Relaxed structures from a DFT study of P at the (20-21)[1-210] symmetric tilt grain boundary in hcp Ru

They can include metastable forms and reference structures, such as a clean host or a free molecule. Learned potentials proposed many of the starting structures, and made any amorphous part.

A bicrystal and its third vector (PRu131), relaxed in r2SCAN:
132
Lattice="8.1123 0 0 -4.0562 8.8405 -0.0134 0 -0.038 25.0433" pbc="T T T"
Ru 1.351 1.646 0.003
Ru 4.055 1.647 0.004
Ru 6.759 1.646 0.003
Ru -1.351 8.219 0
Ru 1.349 8.219 0
Ru 4.055 8.219 0.001
Ru -1.352 4.109 1.175
Ru 1.35 4.109 1.175
Ru 4.055 4.107 1.177
Ru -2.706 6.349 1.328
Ru -0.001 6.348 1.33
Ru 2.704 6.349 1.328
Ru 1.351 -0.002 2.204
Ru 4.055 0.001 2.203
Ru 6.759 -0.002 2.204
Ru -0.001 2.243 2.37
Ru 2.702 2.244 2.37
Ru 5.408 2.244 2.37
Ru -0.001 4.711 3.387
Ru 2.704 4.712 3.386
Ru 5.406 4.712 3.386
Ru -1.352 6.992 3.52
Ru 1.35 6.992 3.52
Ru 4.055 6.993 3.522
Ru -0.001 0.612 4.483
Ru 2.705 0.612 4.483
Ru 5.405 0.612 4.483
Ru 1.352 2.862 4.663
Ru 4.055 2.865 4.67
Ru 6.758 2.862 4.663
Ru -1.352 5.347 5.614
Ru 1.35 5.347 5.614
Ru 4.055 5.351 5.614
Ru -2.704 7.611 5.806
Ru -0.001 7.61 5.808
Ru 2.702 7.611 5.806
Ru 1.352 1.229 6.727
Ru 4.055 1.226 6.733
Ru 6.758 1.229 6.727
Ru -0.001 3.489 6.92
Ru 2.703 3.487 6.923
Ru 5.407 3.487 6.923
Ru -2.704 5.981 7.869
Ru -0.001 5.976 7.866
Ru 2.702 5.981 7.869
Ru 4.055 8.231 8.047
Ru -1.353 8.228 8.056
Ru 1.351 8.228 8.056
Ru -0.001 1.841 9.014
Ru 2.703 1.845 9.025
Ru 5.407 1.845 9.025
Ru -1.354 4.12 9.142
Ru 1.352 4.12 9.142
Ru 4.055 4.12 9.147
Ru -1.366 6.593 10.179
Ru 1.363 6.593 10.179
Ru 4.055 6.603 10.154
Ru 1.345 0.006 10.344
Ru 6.765 0.006 10.344
Ru -0.001 8.818 10.34
P -0.001 4.812 11.029
Ru 1.324 2.496 11.243
Ru 4.055 2.465 11.204
Ru 6.786 2.496 11.243
Ru 2.76 4.718 11.37
Ru 5.35 4.718 11.371
Ru -0.001 0.579 12.533
Ru 2.686 0.604 12.523
Ru 5.424 0.604 12.523
Ru -2.714 7.163 12.535
Ru -0.001 7.17 12.531
Ru 2.712 7.163 12.534
Ru -0.001 4.555 13.3
Ru 2.742 4.659 13.707
Ru 5.368 4.659 13.708
Ru 1.356 2.407 13.878
Ru 4.055 2.414 13.869
Ru 6.754 2.407 13.878
Ru -2.699 8.75 14.73
Ru -0.001 8.755 14.702
Ru 2.697 8.75 14.73
Ru -1.323 6.494 14.824
Ru 1.321 6.494 14.824
Ru 4.055 6.511 14.902
Ru 4.055 4.05 15.913
Ru -1.344 4.058 15.882
Ru 1.342 4.058 15.882
Ru -0.001 1.774 16.044
Ru 2.705 1.773 16.047
Ru 5.406 1.773 16.047
Ru -1.351 8.143 16.978
Ru 1.349 8.143 16.978
Ru 4.055 8.143 16.994
Ru -2.7 5.9 17.171
Ru -0.001 5.893 17.162
Ru 2.698 5.9 17.171
Ru -0.001 3.413 18.125
Ru 2.692 3.42 18.114
Ru 5.418 3.42 18.114
Ru 1.352 1.149 18.318
Ru 6.759 1.149 18.318
Ru 4.055 1.15 18.319
Ru -2.702 7.536 19.237
Ru -0.001 7.532 19.236
Ru 2.7 7.536 19.237
Ru -1.35 5.274 19.429
Ru 1.348 5.274 19.429
Ru 4.055 5.275 19.423
Ru 1.353 2.787 20.379
Ru 4.055 2.787 20.382
Ru 6.758 2.787 20.379
Ru -0.001 0.535 20.564
Ru 2.704 0.536 20.562
Ru 5.406 0.536 20.562
Ru -1.352 6.919 21.523
Ru 1.35 6.919 21.523
Ru 4.055 6.92 21.522
Ru -0.001 4.637 21.658
Ru 2.703 4.638 21.654
Ru 5.407 4.638 21.654
Ru -0.001 2.17 22.674
Ru 2.701 2.173 22.669
Ru 5.409 2.173 22.669
Ru -2.705 8.766 22.829
Ru -0.001 8.768 22.828
Ru 2.703 8.766 22.829
Ru -2.706 6.273 23.712
Ru -0.001 6.274 23.711
Ru 2.704 6.273 23.712
Ru -1.355 4.033 23.869
Ru 1.353 4.033 23.869
Ru 4.055 4.032 23.867
